Relaxed structures from a DFT study of HBr adsorbed on Si-terminated ZrSi2(021) (axes c < a < b)

They can include metastable forms and reference structures, such as a clean host or a free molecule. Learned potentials proposed many of the starting structures, and made any amorphous part.

A slab (BrHSi36Zr18), relaxed in rev-vdW-DF2 with the first 30 atoms held:
56
Lattice="9.9472 0 0 -3.7619 9.2084 0 0 0 25" pbc="T T F"
Si 2.498 0.55 6
Si 4.559 3.619 6
Si 6.621 6.689 6
Si 7.399 1.712 6.352
Si -0.487 4.781 6.352
Si 1.575 7.851 6.352
Zr 9.669 0.187 7.045
Zr 1.783 3.256 7.045
Zr 3.845 6.326 7.045
Zr 4.782 1.242 7.301
Zr 6.844 4.311 7.301
Zr -1.041 7.381 7.301
Si -0.833 2.787 7.994
Si 1.229 5.856 7.994
Si 3.291 8.926 7.994
Si 2.007 0.879 8.345
Si 4.068 3.949 8.345
Si 6.13 7.018 8.345
Si 5.917 2.707 9.291
Si -1.969 5.777 9.291
Si 0.093 8.846 9.291
Si 8.756 0.8 9.642
Si 0.871 3.869 9.642
Si 2.932 6.939 9.642
Zr 3.141 2.345 10.335
Zr 5.202 5.414 10.335
Zr -2.683 8.484 10.335
Zr 6.14 0.33 10.591
Zr 8.202 3.4 10.591
Zr 0.316 6.469 10.591
Si 0.5 1.868 11.276
Si 2.564 4.96 11.271
Si 4.645 8.04 11.276
Si 5.438 3.029 11.626
Si -2.452 6.116 11.646
Si -0.404 9.165 11.646
Si 7.253 1.81 12.579
Si -0.59 4.899 12.606
Si 1.427 7.902 12.606
Si 2.237 2.938 12.997
Si 4.311 6.027 12.998
Si -3.546 9.064 13.028
Zr 4.572 1.359 13.582
Zr 6.656 4.462 13.583
Zr -1.233 7.51 13.636
Zr -0.394 2.484 13.871
Zr 3.737 8.634 13.872
Si 4.05 3.96 14.29
Zr 1.707 5.535 14.309
Si 1.844 1.017 14.539
Si 5.941 7.117 14.539
Si 7.015 1.969 14.916
Si -0.919 5.024 14.925
Si 1.187 8.159 14.925
H 3.335 4.436 15.547
Br 1.685 5.56 16.956

A slab (BrHSi36Zr18), relaxed in rev-vdW-DF2 with the first 30 atoms held:
56
Lattice="9.9472 0 0 -3.7619 9.2084 0 0 0 25" pbc="T T F"
Si 2.498 0.55 6
Si 4.559 3.619 6
Si 6.621 6.689 6
Si 7.399 1.712 6.352
Si -0.487 4.781 6.352
Si 1.575 7.851 6.352
Zr 9.669 0.187 7.045
Zr 1.783 3.256 7.045
Zr 3.845 6.326 7.045
Zr 4.782 1.242 7.301
Zr 6.844 4.311 7.301
Zr -1.041 7.381 7.301
Si -0.833 2.787 7.994
Si 1.229 5.856 7.994
Si 3.291 8.926 7.994
Si 2.007 0.879 8.345
Si 4.068 3.949 8.345
Si 6.13 7.018 8.345
Si 5.917 2.707 9.291
Si -1.969 5.777 9.291
Si 0.093 8.846 9.291
Si 8.756 0.8 9.642
Si 0.871 3.869 9.642
Si 2.932 6.939 9.642
Zr 3.141 2.345 10.335
Zr 5.202 5.414 10.335
Zr -2.683 8.484 10.335
Zr 6.14 0.33 10.591
Zr 8.202 3.4 10.591
Zr 0.316 6.469 10.591
Si 0.509 1.885 11.299
Si 2.579 4.956 11.278
Si 4.635 8.016 11.278
Si 5.407 3.058 11.658
Si -2.486 6.116 11.658
Si -0.424 9.194 11.653
Si 7.243 1.829 12.599
Si -0.654 4.881 12.599
Si 1.402 7.967 12.586
Si 2.257 2.949 13.001
Si 4.33 6 13.018
Si -3.576 9.073 13.001
Zr 4.56 1.392 13.619
Zr 6.634 4.453 13.649
Zr -1.264 7.53 13.618
Zr 1.671 5.568 13.863
Zr 3.725 8.625 13.863
Zr -0.382 2.484 13.979
Si 1.889 0.959 14.436
Si 3.872 4.071 14.541
Si 5.943 7.154 14.541
Si 6.985 1.953 14.927
Si -0.866 5.073 14.927
Si 1.199 8.104 14.921
Br 0.194 2.096 16.854
H -0.832 2.785 17.662

A slab (BrHSi36Zr18), relaxed in rev-vdW-DF2 with the first 30 atoms held:
56
Lattice="9.9472 0 0 -3.7619 9.2084 0 0 0 25" pbc="T T F"
Si 2.498 0.55 6
Si 4.559 3.619 6
Si 6.621 6.689 6
Si 7.399 1.712 6.352
Si -0.487 4.781 6.352
Si 1.575 7.851 6.352
Zr 9.669 0.187 7.045
Zr 1.783 3.256 7.045
Zr 3.845 6.326 7.045
Zr 4.782 1.242 7.301
Zr 6.844 4.311 7.301
Zr -1.041 7.381 7.301
Si -0.833 2.787 7.994
Si 1.229 5.856 7.994
Si 3.291 8.926 7.994
Si 2.007 0.879 8.345
Si 4.068 3.949 8.345
Si 6.13 7.018 8.345
Si 5.917 2.707 9.291
Si -1.969 5.777 9.291
Si 0.093 8.846 9.291
Si 8.756 0.8 9.642
Si 0.871 3.869 9.642
Si 2.932 6.939 9.642
Zr 3.141 2.345 10.335
Zr 5.202 5.414 10.335
Zr -2.683 8.484 10.335
Zr 6.14 0.33 10.591
Zr 8.202 3.4 10.591
Zr 0.316 6.469 10.591
Si 0.512 1.878 11.276
Si 2.573 4.955 11.3
Si 4.64 8.025 11.278
Si 5.396 3.058 11.656
Si -2.479 6.127 11.659
Si -0.425 9.185 11.661
Si 7.223 1.832 12.588
Si -0.644 4.898 12.595
Si 1.409 7.951 12.6
Si 2.239 2.932 12.989
Si 4.319 6.025 13.002
Si -3.556 9.071 13.022
Zr 4.557 1.396 13.621
Zr 6.62 4.464 13.624
Zr -1.256 7.522 13.651
Zr -0.399 2.489 13.861
Zr 3.733 8.641 13.862
Zr 1.677 5.558 13.96
Si 3.929 4.024 14.422
Si 1.822 1.026 14.541
Si 5.932 7.142 14.543
Si 7.023 1.967 14.925
Si -0.891 5.021 14.925
Si 1.183 8.156 14.928
Br 2.093 5.674 17.008
H 2.28 4.287 17.392

A slab (BrHSi36Zr18), relaxed in rev-vdW-DF2 with the first 30 atoms held:
56
Lattice="9.9472 0 0 -3.7619 9.2084 0 0 0 25" pbc="T T F"
Si 2.498 0.55 6
Si 4.559 3.619 6
Si 6.621 6.689 6
Si 7.399 1.712 6.352
Si -0.487 4.781 6.352
Si 1.575 7.851 6.352
Zr 9.669 0.187 7.045
Zr 1.783 3.256 7.045
Zr 3.845 6.326 7.045
Zr 4.782 1.242 7.301
Zr 6.844 4.311 7.301
Zr -1.041 7.381 7.301
Si -0.833 2.787 7.994
Si 1.229 5.856 7.994
Si 3.291 8.926 7.994
Si 2.007 0.879 8.345
Si 4.068 3.949 8.345
Si 6.13 7.018 8.345
Si 5.917 2.707 9.291
Si -1.969 5.777 9.291
Si 0.093 8.846 9.291
Si 8.756 0.8 9.642
Si 0.871 3.869 9.642
Si 2.932 6.939 9.642
Zr 3.141 2.345 10.335
Zr 5.202 5.414 10.335
Zr -2.683 8.484 10.335
Zr 6.14 0.33 10.591
Zr 8.202 3.4 10.591
Zr 0.316 6.469 10.591
Si 2.567 4.957 11.248
Si 0.492 1.87 11.266
Si 4.639 8.01 11.297
Si -0.414 9.184 11.649
Si 5.424 3.053 11.664
Si -2.485 6.107 11.664
Si 7.225 1.832 12.602
Si -0.665 4.9 12.589
Si 1.42 7.96 12.581
Si 2.2 2.902 12.95
Si -3.564 9.174 12.932
Si 4.332 6.024 12.999
Zr 4.548 1.368 13.645
Zr -1.273 7.552 13.627
Zr 6.629 4.47 13.732
Zr 1.67 5.561 13.814
Zr -0.408 2.515 13.879
Zr 3.734 8.634 13.868
Si 3.876 3.967 14.335
Si 1.792 0.986 14.539
Si 5.989 7.169 14.511
Si 7.022 1.941 14.946
Si -0.819 5.072 14.93
Si 1.208 8.098 14.915
H 2.943 4.577 15.432
Br 5.874 5.446 16.342

A slab (BrHSi36Zr18), relaxed in rev-vdW-DF2 with the first 30 atoms held:
56
Lattice="9.9472 0 0 -3.7619 9.2084 0 0 0 25" pbc="T T F"
Si 2.498 0.55 6
Si 4.559 3.619 6
Si 6.621 6.689 6
Si 7.399 1.712 6.352
Si -0.487 4.781 6.352
Si 1.575 7.851 6.352
Zr 9.669 0.187 7.045
Zr 1.783 3.256 7.045
Zr 3.845 6.326 7.045
Zr 4.782 1.242 7.301
Zr 6.844 4.311 7.301
Zr -1.041 7.381 7.301
Si -0.833 2.787 7.994
Si 1.229 5.856 7.994
Si 3.291 8.926 7.994
Si 2.007 0.879 8.345
Si 4.068 3.949 8.345
Si 6.13 7.018 8.345
Si 5.917 2.707 9.291
Si -1.969 5.777 9.291
Si 0.093 8.846 9.291
Si 8.756 0.8 9.642
Si 0.871 3.869 9.642
Si 2.932 6.939 9.642
Zr 3.141 2.345 10.335
Zr 5.202 5.414 10.335
Zr -2.683 8.484 10.335
Zr 6.14 0.33 10.591
Zr 8.202 3.4 10.591
Zr 0.316 6.469 10.591
Si 0.533 1.886 11.296
Si 2.577 4.939 11.278
Si 4.636 8.032 11.286
Si -2.489 6.127 11.649
Si 5.38 3.057 11.679
Si -0.42 9.197 11.66
Si 7.201 1.866 12.642
Si -0.662 4.896 12.581
Si 1.391 7.967 12.588
Si -3.664 9.049 12.94
Si 2.273 2.946 13.005
Si 4.302 6.067 12.956
Zr -1.305 7.534 13.63
Zr 4.526 1.371 13.661
Zr 6.59 4.486 13.675
Zr -0.374 2.491 13.839
Zr 1.656 5.57 13.859
Zr 3.69 8.645 13.89
Si 1.822 0.973 14.492
Si 3.909 4.175 14.476
Si 5.904 7.163 14.529
Si -0.866 5.008 14.915
Si 1.158 8.07 14.921
Si 7.113 1.965 15.015
H 6.387 3.275 15.509
Br 3.458 1.807 16.292
